Relaxed structures: P63/mmc PtSn(10-10) on Pnma NiSi(001)

3 cells of PtSn(10-10) on 4 of NiSi(001), with [1-21-3] along [010]; the film is strained by +4.7% and −4.0% in the plane and +0.6% along its normal. The learned potential PET-MAD placed the film on the substrate, for up to three pairs of terminations. DFT then relaxed up to 6 Å on each side of the interface, with the rest of the substrate held and the rest of the film rigid, and the same atoms of each slab alone.

The interface (40 Ni, 24 Pt, 40 Si and 24 Sn atoms), relaxed in r2SCAN+rVV10:
128
Lattice="6.657 0 0 0 10.218 0 0 0 40.32" pbc="T T F"
Si 2.498 0.936 6.711
Si 5.826 0.936 6.711
Si 2.498 6.045 6.711
Si 5.826 6.045 6.711
Ni 0.832 2.421 7.128
Ni 4.16 2.421 7.128
Ni 0.832 7.53 7.128
Ni 4.16 7.53 7.128
Ni 0.833 5.022 7.79
Ni 4.161 5.022 7.79
Ni 0.833 10.131 7.79
Ni 4.161 10.131 7.79
Si 2.496 3.463 8.266
Si 5.825 3.463 8.266
Si 2.496 8.572 8.266
Si 5.825 8.572 8.266
Si 0.832 1.612 9.283
Si 4.161 1.612 9.283
Si 0.832 6.721 9.283
Si 4.161 6.721 9.283
Ni 2.496 0.024 9.838
Ni 5.825 0.024 9.838
Ni 2.496 5.133 9.838
Ni 5.825 5.133 9.838
Ni 2.496 2.599 10.498
Ni 5.825 2.599 10.498
Ni 2.496 7.708 10.498
Ni 5.825 7.708 10.498
Si 0.833 4.193 11.095
Si 4.161 4.193 11.095
Si 0.833 9.302 11.095
Si 4.161 9.302 11.095
Si 2.496 0.914 12.01
Si 5.825 0.914 12.01
Si 2.496 6.023 12.01
Si 5.825 6.023 12.01
Ni 0.832 2.513 12.598
Ni 4.161 2.513 12.598
Ni 0.832 7.622 12.598
Ni 4.161 7.622 12.598
Ni 0.832 5.068 13.281
Ni 4.161 5.068 13.281
Ni 0.832 10.177 13.281
Ni 4.161 10.177 13.281
Si 2.496 3.469 13.87
Si 5.825 3.469 13.87
Si 2.496 8.578 13.87
Si 5.825 8.578 13.87
Si 0.863 1.638 14.809
Si 4.133 1.629 14.82
Si 4.157 6.732 14.798
Si 0.834 6.756 14.797
Ni 5.836 0.018 15.358
Ni 2.458 5.126 15.409
Ni 5.853 5.165 15.389
Ni 2.489 0.031 15.457
Ni 5.836 2.604 15.999
Ni 2.507 7.684 16.046
Ni 5.816 7.684 16.044
Ni 2.495 2.583 16.163
Si 4.207 4.198 16.627
Si 0.762 4.171 16.736
Si 0.838 9.252 16.7
Si 4.155 9.257 16.675
Si 5.848 0.862 17.451
Si 2.446 5.938 17.616
Si 5.856 6.157 17.698
Si 2.502 0.967 17.897
Ni 4.439 2.49 18.14
Ni 3.975 7.595 18.224
Ni 0.501 2.505 18.3
Ni 1.1 7.644 18.259
Si 2.513 3.46 18.571
Ni 4.199 5.021 18.797
Ni 4.402 10.058 18.804
Ni 0.7 5.002 18.923
Ni 0.598 10.086 18.863
Si 5.93 8.135 19.44
Si 2.483 9.118 19.548
Si 5.528 3.576 19.855
Sn 3.565 6.774 20.653
Sn 5.685 0.236 20.937
Sn 1.433 3.297 20.946
Pt 3.725 4.359 21.698
Pt 3.447 9.32 21.727
Pt 1.318 5.93 21.794
Pt 5.795 7.702 21.828
Pt 1.354 0.786 21.927
Pt 5.793 2.632 22.073
Sn 3.553 1.681 23.116
Sn 5.798 5.224 23.14
Sn 1.357 8.423 23.103
Sn 2.501 5.076 24.136
Sn 4.662 8.53 24.184
Sn 0.303 1.63 24.313
Pt 0.273 4.258 25.43
Pt 2.486 7.649 25.449
Pt 4.693 0.828 25.47
Pt 2.486 2.541 25.478
Pt 4.673 5.926 25.476
Pt 0.251 9.319 25.463
Sn 4.697 3.388 26.68
Sn 0.259 6.794 26.68
Sn 2.478 10.2 26.68
Sn 1.368 3.387 27.816
Sn 3.587 6.793 27.816
Sn 5.806 10.199 27.816
Pt 1.371 0.832 29.034
Pt 5.804 2.529 29.033
Pt 3.59 4.238 29.034
Pt 1.366 5.935 29.033
Pt 5.809 7.644 29.034
Pt 3.585 9.341 29.033
Sn 3.588 1.685 30.259
Sn 5.807 5.091 30.259
Sn 1.369 8.497 30.259
Sn 0.258 1.682 31.388
Sn 2.477 5.088 31.388
Sn 4.696 8.494 31.388
Pt 4.707 0.804 32.562
Pt 2.462 2.554 32.566
Pt 0.269 4.21 32.562
Pt 4.681 5.96 32.566
Pt 2.488 7.616 32.562
Pt 0.243 9.366 32.566
Sn 4.697 3.383 33.677
Sn 0.259 6.789 33.677
Sn 2.478 10.195 33.677

The strained slab of P63/mmc PtSn(10-10) alone (24 Pt and 24 Sn atoms), relaxed in r2SCAN+rVV10:
48
Lattice="6.657 0 0 0 10.218 0 0 0 25.92" pbc="T T F"
Sn 1.384 3.392 6.5
Sn 3.603 6.798 6.5
Sn 5.822 10.204 6.5
Pt 1.379 0.813 7.669
Pt 5.826 2.565 7.668
Pt 3.598 4.219 7.669
Pt 1.388 5.971 7.668
Pt 5.817 7.625 7.669
Pt 3.607 9.377 7.668
Sn 3.603 1.689 8.798
Sn 5.822 5.095 8.798
Sn 1.383 8.501 8.798
Sn 0.275 1.69 9.96
Sn 2.494 5.096 9.96
Sn 4.713 8.502 9.96
Pt 4.713 0.853 11.165
Pt 2.493 2.526 11.165
Pt 0.275 4.259 11.165
Pt 4.712 5.932 11.165
Pt 2.494 7.665 11.165
Pt 0.274 9.338 11.165
Sn 4.713 3.393 12.389
Sn 0.275 6.799 12.389
Sn 2.494 10.205 12.389
Sn 1.384 3.392 13.526
Sn 3.603 6.798 13.526
Sn 5.822 10.204 13.526
Pt 1.386 0.838 14.744
Pt 5.819 2.535 14.742
Pt 3.605 4.244 14.744
Pt 1.381 5.941 14.742
Pt 5.824 7.65 14.744
Pt 3.6 9.347 14.742
Sn 3.603 1.691 15.968
Sn 5.823 5.097 15.968
Sn 1.384 8.503 15.968
Sn 0.273 1.687 17.098
Sn 2.492 5.093 17.098
Sn 4.711 8.499 17.098
Pt 4.723 0.809 18.272
Pt 2.477 2.559 18.276
Pt 0.285 4.215 18.272
Pt 4.696 5.965 18.276
Pt 2.503 7.621 18.272
Pt 0.258 9.371 18.276
Sn 4.712 3.388 19.386
Sn 0.274 6.794 19.386
Sn 2.493 10.2 19.386
